Relaxed structures: TaTc on amorphous Al2O3

The learned potential PET-MAD made the oxide and the electrode by melting and quenching. DFT then relaxed the atoms toward forces of 0.1 eV/Å.

A periodic stack of oxide and electrode (Al58O87Ta38Tc37), relaxed in r2SCAN:
220
Lattice="10.5 0 0 0 10.5 0 0 0 26.9783" pbc="T T T"
O 9.784 9.953 0.05
O 7.378 8.514 0.248
Al 9.808 3.506 0.399
O 1.741 6.192 0.535
O 6.627 6.106 0.743
Al 0.057 6.505 0.756
O 8.95 1.984 1.072
O 1.116 3.265 1.187
O 6.339 3.475 1.214
Al 7.136 1.853 1.307
O 3.822 4.564 1.296
O 4.302 1.715 1.36
O 9.784 5.053 1.458
O 2.152 9.644 1.528
Al 4.743 10.444 1.544
O 6.498 0.195 1.554
Al 9.777 0.42 1.555
O 5.272 8.52 1.714
Al 7.252 9.14 1.878
Al 4.768 3.255 2.023
Al 2.545 5.556 1.998
O 0.051 7.708 2.095
O 0.666 1.089 2.415
Al 6.875 6.084 2.484
Al 1.584 8.39 2.594
O 8.818 9.771 2.598
O 2.849 7.19 2.763
Al 1.165 2.855 2.923
O 7.612 7.632 2.856
Al 2.204 0.373 3.052
O 7.257 1.987 3.148
O 7.707 4.677 3.136
Al 9.446 4.779 3.185
Al 4.485 7.757 3.157
O 3.972 10.345 3.168
O 5.329 6.212 3.302
O 1.937 4.636 3.443
Al 9.266 7.985 3.361
O 5.083 3.543 3.736
O 10.197 3.334 3.894
O 2.314 1.954 3.981
O 9.639 6.244 4.036
O 1.435 9.518 3.979
Al 6.953 3.419 4.22
Al 7.753 0.907 4.481
Al 4.952 5.076 4.631
O 4.563 8.404 4.818
Al 4.72 10.196 4.791
O 9.498 0.602 4.879
O 6.393 10.478 4.88
O 9.82 8.397 5.006
Al 9.777 2.314 5.348
Al 2.092 5.003 5.274
O 3.576 5.979 5.294
Al 0.196 9.855 5.253
O 8.026 2.53 5.403
O 6.472 4.721 5.405
Al 9.911 6.745 5.721
O 3.427 0.418 5.784
Al 2.489 1.993 5.802
O 2.801 3.675 6.241
O 0.79 5.749 6.156
O 0.723 2.038 6.306
Al 4.231 7.37 6.253
O 8.379 6.803 6.583
Al 7.071 5.611 6.819
O 0.966 9.899 6.826
O 5.547 6.543 6.997
O 3.372 8.415 7.345
Al 2.731 10.092 7.267
Ta 0.689 1.353 8.36
Ta 3.122 3.763 8.453
Tc 0.437 5.433 8.524
Tc 5.151 5.182 8.577
Ta 9.016 6.918 8.588
Tc 10.365 9.198 8.661
Tc 8.066 4.481 8.91
Ta 8.422 0.944 9.031
Tc 3.433 1.25 9.062
Tc 5.64 0.06 9.187
Tc 5.872 2.81 9.196
Ta 3.562 8.496 9.456
Tc 10.2 3.306 9.708
Tc 1.425 9.84 10.282
Tc 3.944 6.161 10.4
Ta 1.065 7.184 10.453
Ta 6.795 6.029 10.563
Tc 5.863 8.565 10.712
Ta 8.63 8.633 10.836
Tc 1.74 1.923 10.865
Tc 7.763 2.972 10.853
Ta 1.669 4.447 11.015
Tc 9.621 0.681 11.174
Ta 4.575 3.512 11.24
Ta 6.777 0.648 11.28
Ta 9.432 5.478 11.312
Ta 3.95 0.357 11.577
Tc 3.281 8.47 12.27
Tc 0.178 8.358 12.596
Ta 10.218 2.812 12.706
Tc 1.434 0.115 12.864
Ta 7.042 4.402 12.93
Ta 3.189 5.848 12.86
Tc 5.594 6.786 12.892
Ta 8.107 7.192 13.242
Tc 7.853 1.879 13.433
Ta 5.816 9.508 13.389
Ta 2.516 2.793 13.455
Ta 5.301 1.955 13.585
Ta 0.661 5.618 13.597
Ta 8.926 10.075 13.751
Tc 4.886 4.458 14.355
Tc 3.478 10.371 14.502
Tc 1.903 7.971 14.717
Ta 9.03 4.611 14.82
Ta 4.458 7.207 15.149
Ta 0.937 0.795 15.248
Tc 9.78 7.873 15.268
Tc 2.634 5.09 15.436
Tc 9.039 1.934 15.559
Tc 6.475 0.632 15.688
Tc 0.876 3.359 15.724
Tc 6.997 5.889 15.714
Ta 6.95 8.523 15.731
Tc 3.724 2.251 15.79
Ta 6.654 3.213 15.907
Tc 4.356 9.374 16.639
Ta 0.555 5.948 16.773
Ta 8.928 10.062 16.858
Tc 4.756 4.782 17.034
Ta 1.153 8.946 17.061
Tc 9.118 4.085 17.414
Ta 3.245 6.868 17.606
Ta 8.568 6.914 17.571
Tc 0.013 1.366 17.717
Ta 5.048 1.552 17.846
Tc 2.479 1.246 17.927
Ta 2.589 3.79 18.104
Tc 6.628 10.05 18.291
Ta 7.986 1.916 18.35
Ta 5.986 7.24 18.381
Ta 6.753 4.57 18.672
Tc 1.322 7.196 18.983
Ta 3.26 9.579 19.085
Tc 0.724 9.867 19.37
Al 10.123 4.911 19.61
Al 8.565 8.867 19.609
O 2.703 3.869 20.128
O 8.181 2.091 20.336
O 6.989 9.844 20.446
Al 1.751 2.312 20.457
O 6.298 4.475 20.535
O 6.034 7.218 20.469
O 0.13 3.414 20.71
O 4.148 8.962 20.72
Al 2.395 5.534 20.752
O 9.787 8.794 20.89
O 0.537 0.939 21.181
Al 7.031 1.021 21.174
O 1.759 7.273 21.225
O 9.868 5.769 21.283
Al 5.625 5.78 21.405
Al 5.886 8.762 21.362
Al 9.575 1.939 21.522
Al 0.018 7.391 21.636
O 3.887 6.07 21.783
O 5.546 1.398 21.919
O 2.651 1.815 22.133
Al 3.293 8.011 22.11
O 8.445 0.679 22.279
Al 10.494 4.439 22.388
O 1.72 4.855 22.408
Al 1.56 0.489 22.559
O 7.33 8.451 22.619
O 2.314 9.414 22.619
Al 4.25 2.021 22.869
O 9.918 2.857 23.009
O 4.94 8.632 22.954
O 6.144 5.881 23.16
O 4.387 3.791 23.329
Al 8.153 9.833 23.328
Al 3.085 5.289 23.405
O 0.058 7.621 23.444
O 2.769 7.219 23.822
Al 6.5 7.498 23.909
Al 5.972 4.296 23.984
O 9.703 5.043 23.962
Al 1.41 8.714 23.991
O 0.774 0.001 24.062
O 7.276 3.151 24.051
O 6.769 0.072 24.21
Al 5.17 9.834 24.33
O 4.311 0.952 24.432
Al 9.527 6.633 24.555
Al 9.277 3.386 24.659
O 9.117 9.493 24.737
Al 7.252 1.603 24.933
O 7.905 7.166 24.923
O 8.985 1.613 25.199
O 2.815 5.226 25.178
O 5.591 8.346 25.285
Al 10.191 0.342 25.454
O 5.607 4.596 25.699
Al 2.77 6.961 25.706
O 1.967 8.604 25.743
O 0.261 3.367 25.839
O 3.383 2.94 26.203
O 9.958 7.164 26.248
Al 8.751 8.556 26.177
Al 4.496 1.538 26.278
O 8.439 4.083 26.322
O 1.351 0.914 26.387
O 6.28 1.705 26.387
Al 3.97 4.742 26.436
Al 1.676 2.651 26.569
O 4.211 6.691 26.694
Al 2.296 9.986 26.801
O 4.053 10.329 26.792
Al 6.887 4.559 26.907
Al 5.755 7.609 26.968

A periodic stack of oxide and electrode (Al58O87Ta38Tc37), relaxed in r2SCAN:
220
Lattice="10.5 0 0 0 10.5 0 0 0 27.5854" pbc="T T T"
Al 3.253 6.165 0.13
O 7.22 8.591 0.065
O 6.591 3.483 0.363
Al 0.72 0.741 0.514
O 3.921 4.382 0.539
O 9.373 4.95 0.457
O 6.603 5.978 0.625
O 4.382 1.562 0.747
Al 6.167 1.817 0.728
Al 3.907 10.323 0.843
O 2.072 10.058 0.858
Al 3.21 2.861 0.99
O 1.634 6.18 0.962
O 10.287 7.923 0.986
Al 1.59 8.121 0.967
Al 7.703 4.684 1.11
Al 6.09 7.655 1.239
O 4.374 6.99 1.425
Al 10.465 5.926 1.572
O 5.317 9.625 1.665
O 0.057 1.488 1.959
O 6.571 1.441 2.39
O 2.611 2.803 2.644
O 7.888 4.098 2.721
O 2.223 8.106 2.684
O 8.571 9.909 2.718
O 0.489 4.598 2.762
O 9.211 6.525 2.78
O 6.928 8.033 2.758
Al 0.828 2.86 2.867
Al 6.682 10.15 2.866
Al 3.604 6.92 3.043
Al 8.692 8.187 3.234
Al 9.68 0.725 3.44
Al 6.993 2.788 3.634
O 3.026 5.374 3.631
Al 8.506 5.259 3.974
O 8.345 1.681 4.134
O 5.308 3.383 4.148
Al 3.44 3.596 4.112
Al 1.596 8.745 4.204
O 0.301 2.031 4.301
O 4.591 7.661 4.297
O 0.189 9.84 4.311
Al 1.211 5.394 4.357
O 6.893 6.018 4.457
Al 6.416 7.789 4.529
O 6.333 9.759 4.594
O 9.965 5.295 5.012
O 1.359 7.15 4.988
O 8.349 8.013 4.95
O 2.83 9.574 5.124
O 7.7 3.791 5.228
O 1.881 3.933 5.191
O 3.67 2.065 5.305
Al 8.416 2.179 5.89
Al 0.858 2.658 5.862
Al 6.71 5.102 5.931
Al 4.197 8.463 5.864
Al 5.18 2.732 5.97
Al 3.108 0.605 6.093
O 6.603 1.677 6.084
Al 0.137 10.358 6.093
Al 6.491 10.398 6.317
O 9.091 0.569 6.411
O 1.411 1.069 6.419
O 6.047 7.736 6.398
O 4.621 10.117 6.621
O 9.848 3.197 6.652
O 5.29 4.408 6.677
Al 8.074 7.692 6.665
Al 9.722 4.998 6.76
Al 1.405 7.384 6.815
O 8.075 5.805 6.922
O 3.183 7.55 6.998
O 0.673 8.995 7.035
O 0.462 6.046 7.435
Tc 8.435 9.721 8.191
Ta 6.35 8.287 8.647
Ta 4.79 5.094 8.714
Ta 4.409 10.462 8.743
Tc 4.527 2.45 8.86
Tc 7.315 5.492 9.093
Ta 3.583 7.624 9.058
Ta 0.441 9.342 9.173
Tc 6.771 0.571 9.411
Tc 1.143 6.757 9.52
Tc 9.525 1.28 9.641
Ta 2.139 1.676 9.712
Tc 2.355 4.333 9.755
Ta 9.034 7.133 9.836
Ta 10.299 3.797 10.094
Ta 7.401 2.989 10.178
Ta 8.28 9.477 10.955
Tc 5.179 4.563 11.139
Ta 6.056 7.19 11.094
Ta 2.567 9.286 11.085
Tc 5.288 9.727 11.205
Ta 4.823 1.897 11.252
Tc 3.369 6.333 11.381
Tc 8.021 5.123 11.645
Ta 0.274 0.741 11.69
Tc 0.183 8.386 11.795
Ta 0.491 5.777 11.919
Ta 2.067 3.289 12.04
Tc 7.5 1.093 12.137
Tc 9.594 3.072 12.538
Tc 3.013 0.784 12.739
Tc 8.513 7.18 12.665
Tc 6.747 3.405 12.935
Ta 6.791 9.033 13.38
Ta 5.825 6.07 13.593
Ta 4.028 8.808 13.632
Tc 2.607 6.653 13.68
Tc 9.333 10.422 13.798
Tc 3.842 3.345 13.871
Ta 1.315 9.595 13.915
Ta 5.54 1.003 13.954
Tc 1.233 4.56 14.303
Tc 0.093 7.231 14.313
Ta 0.65 2.026 14.415
Ta 8.905 5.009 14.638
Ta 8.235 2.253 15.001
Tc 8.341 7.836 15.2
Ta 5.845 3.884 15.35
Ta 3.255 0.771 15.592
Tc 7.641 10.367 15.796
Ta 3.688 5.814 15.905
Ta 5.329 9.266 16.089
Tc 2.83 3.33 16.227
Ta 2.567 8.435 16.157
Ta 6.619 6.337 16.391
Tc 0.9 0.55 16.543
Tc 1.171 5.908 16.509
Tc 10.452 8.567 16.645
Tc 5.901 1.773 16.733
Tc 10.395 3.455 16.681
Tc 9.32 6.119 17.113
Ta 7.781 3.858 17.538
Ta 8.802 1.163 17.745
Ta 7.983 8.627 17.871
Tc 5.064 7.549 18.01
Ta 4.744 4.475 18.131
Tc 3.772 2.033 18.276
Ta 2.989 10.131 18.314
Ta 6.019 0.134 18.527
Ta 2.763 7.109 18.584
Ta 1.175 2.185 18.662
Tc 2.152 4.676 18.653
Tc 10.235 9.752 18.689
Tc 7.48 6.236 18.798
Tc 6.77 2.433 19.332
O 2.6 8.796 19.804
Al 9.288 1.543 20.27
O 0.306 2.508 20.641
Al 5.154 7.3 20.613
O 0.125 9.106 20.678
O 1.858 5.012 20.817
O 6.862 6.468 20.898
O 6.523 3.141 21.311
O 4.657 5.486 21.274
Al 1.743 8.946 21.302
Al 6.248 4.845 21.664
Al 0.662 5.989 21.659
O 9.621 6.702 21.741
O 9.173 0.586 21.753
Al 3.256 4.658 21.919
O 4.77 8.514 21.862
Al 9.486 9.359 21.946
O 1.827 7.335 22.097
Al 7.991 6.871 22.2
Al 0.849 2.968 22.252
O 2.613 3.067 22.477
O 2.352 10.133 22.491
O 8.037 8.578 22.701
Al 6.165 2.156 22.803
O 7.062 0.663 22.911
O 0.427 4.637 22.908
Al 4.104 9.73 22.912
O 7.234 5.505 23.086
O 4.604 0.96 23.21
Al 8.78 1.421 23.343
O 0.11 1.787 23.408
O 5.043 3.53 23.356
O 0.021 9.38 23.397
O 3.371 5.544 23.581
O 7.784 2.863 23.726
Al 2.628 7.118 23.66
Al 1.201 0.261 23.829
Al 3.615 2.315 23.772
Al 7.371 9.764 23.881
O 3.513 8.517 24.277
Al 7.584 4.441 24.447
Al 0.284 5.252 24.534
O 1.048 6.862 24.575
O 2.255 1.454 24.676
O 8.633 0.297 24.795
Al 4.512 4.75 24.788
Al 0.188 8.442 24.896
O 6.236 9.2 24.976
O 9.132 4.947 25.179
O 3.59 3.331 25.354
O 1.413 9.659 25.41
O 6.202 4.574 25.526
O 0.916 4.149 25.811
Al 2.028 2.75 25.86
O 9.354 8.071 25.862
Al 3.017 9.025 25.903
O 4.282 5.876 26.257
Al 8.632 0.91 26.446
Al 9.783 4.04 26.587
Al 6.16 9.657 26.608
O 9.367 2.417 26.688
O 4.36 9.812 26.778
O 6.926 0.755 27.069
O 2.597 7.818 27.091
Al 5.526 4.849 27.213
Al 9.088 8.65 27.449
O 9.745 10.38 27.423
O 1.822 2.171 27.539

A periodic stack of oxide and electrode (Al58O87Ta38Tc37), relaxed in r2SCAN:
220
Lattice="10.5 0 0 0 10.5 0 0 0 27.6084" pbc="T T T"
O 6.13 10.249 0.126
O 7.111 4.081 0.256
O 0.586 1.681 0.544
Al 5.427 3.936 0.465
O 4.721 7.815 0.481
O 7.772 8.105 0.624
Al 0.84 3.443 0.832
Al 5.955 1.182 1.005
O 0.551 9.622 0.999
Al 2.799 5.255 1.133
Al 8.126 3.565 1.543
O 1.777 6.7 1.562
O 2.431 3.573 1.725
Al 0.426 7.865 1.69
O 7.558 1.791 1.779
O 9.894 3.953 1.784
Al 0.895 0.58 1.944
Al 4.67 7.46 2.16
O 5.153 3.805 2.254
O 4.846 1.175 2.394
O 6.282 6.83 2.475
O 9.436 6.975 2.459
Al 7.827 7.753 2.487
Al 3.658 2.608 2.613
O 3.787 5.99 2.571
O 2.424 0.944 2.696
O 7.789 4.657 2.906
Al 8.258 0.722 3.023
O 10.044 0.721 3.049
O 3.956 8.728 3.04
Al 6.064 5.129 3.101
O 7.691 9.514 3.096
Al 9.615 5.285 3.214
Al 3.807 10.425 3.163
Al 2.255 6.743 3.316
O 1.141 8.236 3.421
O 0.855 5.534 3.811
O 3.363 2.929 4.376
O 7.794 7.428 4.616
O 8.265 1.261 4.74
O 4.311 0.209 4.846
O 5.926 5.439 4.842
Al 10.146 0.77 4.869
Al 7.854 9.134 4.896
O 2.936 6.366 4.996
Al 0.574 8.776 5.003
O 0.245 2.438 5.117
O 9.096 4.981 5.079
O 9.513 9.566 5.186
O 1.296 10.388 5.334
Al 1.886 3.016 5.446
Al 4.228 1.831 5.547
Al 1.294 5.92 5.508
Al 7.588 5.925 5.504
Al 4.522 6.128 5.779
O 6.706 10.025 5.899
Al 5.01 9.527 6.038
Al 9.849 3.7 6.084
O 0.664 7.414 6.076
O 5.726 2.29 6.301
O 1.099 4.396 6.316
O 4.97 7.783 6.252
Al 7.364 1.367 6.363
O 2.719 1.908 6.53
Al 2.119 0.194 6.908
O 8.562 2.775 6.879
O 4.293 4.901 7.004
O 7.396 5.851 7.238
O 3.817 10.042 7.249
Al 5.221 3.611 7.787
Tc 1.259 7.95 8.072
Tc 4.615 7.915 8.408
Tc 7.574 4.029 8.633
Tc 8.137 9.787 8.632
Tc 1.327 2.104 8.787
Ta 9.398 2.273 8.831
Tc 3.768 5.793 9.121
Ta 6.881 6.501 9.056
Ta 0.593 10.181 9.098
Ta 0.814 4.984 9.248
Ta 6.527 1.571 9.342
Ta 3.52 10.238 9.377
Ta 9.881 7.68 9.602
Ta 3.423 2.781 9.934
Ta 6.072 9.242 10.083
Ta 2.269 7.717 10.366
Tc 9.011 4.986 10.467
Tc 5.675 4.231 10.732
Ta 8.854 0.003 10.832
Tc 8.046 2.552 11.19
Tc 2.675 5.078 11.162
Tc 5.07 1.265 11.319
Ta 4.98 6.805 11.269
Tc 7.895 7.761 11.287
Ta 0.488 3.166 11.36
Ta 1.941 0.694 11.545
Tc 0.371 8.905 11.877
Tc 3.626 9.336 12.1
Ta 0.119 6.206 12.165
Ta 7.342 5.509 12.51
Tc 6.846 10.324 12.474
Tc 3.5 2.981 12.553
Tc 2.939 7.093 13.144
Tc 4.537 5.126 13.296
Ta 6.498 2.638 13.361
Ta 9.453 1.189 13.46
Tc 9.303 3.784 13.466
Tc 5.811 8.255 13.465
Ta 8.884 8.465 13.502
Tc 1.519 4.682 13.669
Ta 4.362 0.617 13.822
Tc 1.499 2.061 13.855
Ta 1.277 9.958 14.149
Tc 0.718 7.507 14.601
Ta 7.275 0.018 14.96
Tc 6.702 4.605 14.96
Tc 3.367 8.708 15.042
Tc 3.638 3.556 15.154
Ta 9.478 5.759 15.324
Ta 4.97 6.61 15.473
Tc 7.376 7.621 15.69
Ta 8.394 2.729 15.911
Ta 2.248 5.923 15.941
Ta 0.737 3.248 16.046
Tc 10.243 0.745 16.098
Ta 2.826 0.976 16.104
Tc 9.508 8.75 16.142
Ta 5.614 2.08 16.173
Tc 5.238 9.602 16.492
Ta 1.673 9.194 17.07
Ta 7.348 5.072 17.356
Ta 7.758 0.303 17.649
Ta 4.604 4.794 17.602
Tc 9.996 4.807 17.709
Tc 0.705 7.052 17.79
Tc 6.094 7.444 17.791
Tc 3.261 2.711 17.968
Ta 3.524 7.343 18.208
Ta 8.747 7.482 18.242
Ta 1.136 1.407 18.375
Tc 9.177 2.299 18.38
Ta 4.809 0.524 18.519
Tc 6.368 2.695 18.465
Ta 1.939 4.767 18.682
Tc 10.112 9.852 18.651
Al 8.039 4.545 19.848
O 3.776 7.648 20.298
O 9.056 3.236 20.389
O 5.357 10.261 20.407
O 1.97 4.829 20.728
O 5.987 2.552 20.907
O 10.389 9.99 20.933
Al 2.593 6.479 20.972
O 0.852 2.045 21.164
O 1.013 7.255 21.228
Al 4.33 9.061 21.181
Al 6.471 0.928 21.252
O 2.72 9.909 21.303
O 7.706 5.416 21.353
Al 1.187 8.955 21.367
O 8.232 0.878 21.575
Al 9.575 2.114 21.578
O 3.22 2.444 21.58
O 8.141 8.413 21.656
Al 2.225 1.017 21.772
Al 4.716 3.285 21.822
Al 1.772 3.484 21.756
O 4.947 5.001 21.953
Al 8.986 9.839 21.998
Al 8.321 6.826 22.175
Al 6.538 4.995 22.644
O 2.712 6.634 22.815
O 4.879 8.54 22.783
O 5.869 0.664 22.908
O 9.755 6.389 23.084
Al 0.955 7.028 23.179
O 1.038 8.809 23.178
O 9.915 2.601 23.257
O 1.751 0.908 23.467
O 7.113 3.533 23.481
O 1.874 3.833 23.5
O 7.038 6.503 23.496
O 4.669 3.135 23.692
O 9.388 10.136 23.732
Al 3.949 7.332 23.817
Al 6.037 2.031 24.12
Al 5.241 9.91 24.114
Al 0.629 10.194 24.252
Al 8.611 3.072 24.351
Al 1.244 2.36 24.46
Al 3.421 4.113 24.473
O 6.906 9.353 24.72
Al 9.602 5.942 24.81
Al 7.098 7.591 24.846
O 4.072 5.819 24.912
O 3.921 8.807 24.934
O 7.667 1.649 24.968
O 0.804 6.402 24.988
Al 8.273 0.003 25.078
O 4.976 0.904 25.14
O 9.217 4.368 25.292
O 0.279 1.267 25.467
O 8.676 7.313 25.54
O 2.774 2.784 25.576
O 1.072 9.411 25.791
O 5.968 7.357 26.127
Al 2.743 9.113 26.247
Al 3.841 1.508 26.344
Al 4.376 6.645 26.62
O 9.128 9.967 26.561
Al 1.196 6.456 26.72
O 2.708 7.366 26.68
Al 0.376 0.207 26.941
O 2.956 0.169 27.005
Al 9.067 8.238 27.023
O 1.422 4.836 27.443
Al 6.195 8.566 27.532
O 4.949 2.307 27.555
O 4.237 5.151 27.596
O 10.434 7.347 27.569

A periodic stack of oxide and electrode (Al58O87Ta38Tc37), relaxed in r2SCAN:
220
Lattice="10.5 0 0 0 10.5 0 0 0 27.7969" pbc="T T T"
O 5.03 3.01 0.229
O 8.297 9.887 0.162
O 5.957 7.716 0.365
O 5.333 0.069 0.545
Al 4.25 1.511 0.524
Al 9.652 5.552 0.531
Al 2.58 5.74 0.742
Al 4.511 8.799 0.749
O 1.546 9.678 0.749
O 9.095 3.797 0.809
Al 10.17 9.832 0.76
Al 6.625 3.463 0.871
Al 7.05 0.214 1.047
O 10.396 1.116 0.986
O 7.456 1.921 1.101
O 0.826 5.428 1.085
O 8.489 6.636 1.104
O 3.136 7.351 1.25
Al 1.763 0.842 1.353
Al 6.859 6.617 1.582
O 6.053 4.968 1.824
Al 9.349 2.321 1.925
O 3.416 1.677 2.069
O 2.877 4.783 2.289
O 9.843 9.201 2.336
O 4.311 9.178 2.509
O 7.11 9.844 2.631
O 0.567 2.817 2.725
Al 1.064 4.537 2.697
Al 4.536 4.972 2.931
O 1.56 0.265 3.048
Al 3.27 7.802 2.967
O 7.171 7.294 3.223
Al 8.392 8.641 3.172
O 8.482 2.102 3.44
O 4.552 6.635 3.498
Al 5.575 9.844 3.576
Al 4.032 2.113 3.677
Al 0.485 9.461 3.744
O 5.473 1.079 3.922
O 0.051 5.161 3.921
O 1.802 8.073 3.939
Al 1.058 1.657 4.026
O 4.789 3.689 4.099
Al 7.22 1.574 4.515
O 9.532 8.559 4.539
O 2.558 2.432 4.639
Al 5.99 7.085 4.563
O 0.107 0.46 4.914
O 5.519 8.73 4.894
O 2.534 5.588 5.298
O 7.718 0.131 5.4
Al 1.716 7.092 5.508
Al 10.191 4.975 5.612
O 6.027 5.657 5.574
O 6.825 2.78 5.744
Al 2.499 3.923 5.759
Al 5.501 3.978 5.927
Al 9.302 0.323 6.098
O 0.775 3.59 6.157
O 0.094 6.656 6.159
O 7.678 7.507 6.206
Al 9.367 7.925 6.151
O 8.637 4.769 6.457
O 2.155 8.427 6.596
O 3.928 3.666 6.778
O 9.337 1.902 6.958
Al 7.21 5.953 6.972
Tc 6.253 9.141 6.991
O 9.905 9.38 7.03
Al 7.95 3.197 7.151
Al 0.53 2.401 7.546
Tc 4.019 8.666 7.527
O 1.298 0.742 7.6
O 6.438 4.297 7.637
Al 1.177 9.432 7.732
Tc 4.305 0.668 8.372
Ta 3.616 3.184 8.819
Tc 6.676 9.999 8.958
Tc 5.745 7.492 9.157
Tc 8.863 1.757 9.299
Tc 6.448 2.276 9.433
Tc 9.427 9.648 9.414
Ta 6.517 5.108 9.557
Ta 1.751 0.891 9.722
Tc 1.097 3.533 9.725
Tc 3.396 9.005 9.729
Tc 8.894 4.074 10.195
Ta 3.164 5.805 10.323
Tc 0.977 8.59 10.262
Ta 8.27 7.678 10.444
Tc 0.305 6.082 10.454
Ta 4.772 0.982 10.799
Ta 7.769 0.109 11.224
Tc 4.884 3.929 11.182
Tc 5.387 8.844 11.34
Ta 9.995 2.193 11.736
Ta 2.547 2.833 11.699
Ta 7.145 2.764 11.998
Ta 5.641 6.431 12.115
Tc 2.444 7.295 12.121
Ta 10.331 9.706 12.264
Ta 2.967 10.139 12.344
Tc 0.572 4.577 12.355
Ta 8.483 5.349 12.401
Tc 10.224 7.256 12.744
Ta 7.609 8.454 13.114
Tc 5.817 0.166 13.281
Tc 1.254 1.316 13.441
Tc 4.4 2.369 13.428
Ta 3.294 5.149 13.425
Tc 6.203 4.436 13.739
Ta 8.561 0.723 13.942
Tc 4.417 8.399 13.897
Tc 9.18 3.38 14.354
Ta 1.865 8.485 14.485
Tc 1.884 3.356 14.805
Ta 0.222 5.605 14.896
Tc 8.125 6.52 14.858
Ta 3.551 0.515 15.139
Ta 6.394 2.072 15.055
Ta 5.549 6.486 15.179
Ta 9.584 8.721 15.288
Tc 0.123 0.698 15.555
Ta 6.548 9.581 15.624
Tc 3.004 6.107 15.778
Ta 4.275 3.652 16.018
Ta 7.559 4.482 16.305
Ta 8.257 1.065 16.9
Ta 10.169 3.088 16.874
Ta 4.106 8.526 16.949
Ta 1.095 7.503 17.039
Tc 1.702 10.005 17.034
Tc 5.006 1.162 17.206
Tc 2.177 1.857 17.382
Tc 1.648 4.546 17.403
Ta 7.16 7.427 17.457
Ta 9.581 5.831 17.768
Tc 9.282 9.117 17.803
Ta 4.965 5.665 17.928
Ta 6.429 3.034 18.25
Ta 6.282 9.863 18.533
Ta 10.374 0.637 18.773
Ta 3.727 3.27 18.831
Tc 2.656 6.431 18.795
Tc 7.098 5.508 19.188
Tc 1.921 8.811 19.215
Tc 4.779 8.098 19.274
Ta 3.353 0.238 19.356
Al 0.672 4.577 19.828
O 9.746 5.832 19.857
Al 9.678 7.67 19.952
O 1.821 5.693 20.602
O 9.845 0.691 20.844
O 3.828 3.695 20.826
O 0.611 8.478 20.811
O 0.876 3.036 20.862
O 2.88 0.974 21.241
Al 5.224 4.808 21.228
O 6.884 5.817 21.368
O 8.731 8.149 21.487
Al 9.941 2.308 21.635
Al 2.577 2.733 21.661
O 8.755 3.531 21.736
Al 9.517 9.76 21.897
Al 2.495 5.612 22.175
O 4.241 6.116 22.17
Al 1.646 8.534 22.222
Al 7.48 7.227 22.316
Al 7.63 4.549 22.45
O 3.328 9.118 22.502
O 6.046 3.741 22.63
Al 3.711 0.417 22.79
O 2.104 4.023 22.841
O 5.448 0.53 22.851
Al 4.468 7.747 22.922
O 6.197 8.29 22.918
O 1.757 6.97 23.046
O 0.462 9.602 23.037
O 8.29 10.336 23.06
O 3.698 2.257 23.159
O 10.099 1.957 23.406
O 8.078 5.965 23.557
Al 5.555 2.306 23.698
Al 6.641 10.063 23.698
Al 3.082 3.558 24.334
Al 8.725 1.186 24.424
O 6.977 1.459 24.51
O 0.047 4.99 24.476
Al 0.163 3.218 24.57
O 3.977 7.766 24.642
O 3.591 0.286 24.748
Al 1.269 6.317 24.693
Al 0.131 9.285 24.716
O 2.804 5.282 24.767
O 10.351 7.53 24.758
Al 9.125 6.243 25.037
O 1.746 2.544 25.138
O 4.717 3.323 25.138
O 6.038 9.227 25.431
Al 4.261 9.322 25.432
O 9.237 10.173 25.361
O 9.3 2.626 25.628
O 1.423 9.913 25.725
Al 2.3 0.971 25.795
O 5.438 6.074 25.947
Al 3.633 6.382 25.857
O 7.998 7.513 25.921
O 1.958 7.043 26.32
Al 6.306 7.551 26.308
Al 5.151 4.274 26.599
O 9.328 5.32 26.593
Al 8.773 8.949 26.576
Al 8.643 3.701 26.823
O 6.945 4.063 27.008
O 3.631 8.935 27.014
Al 1.702 8.679 27.091
O 3.636 5.164 27.282
O 10.329 8.546 27.273
O 2.713 1.285 27.485
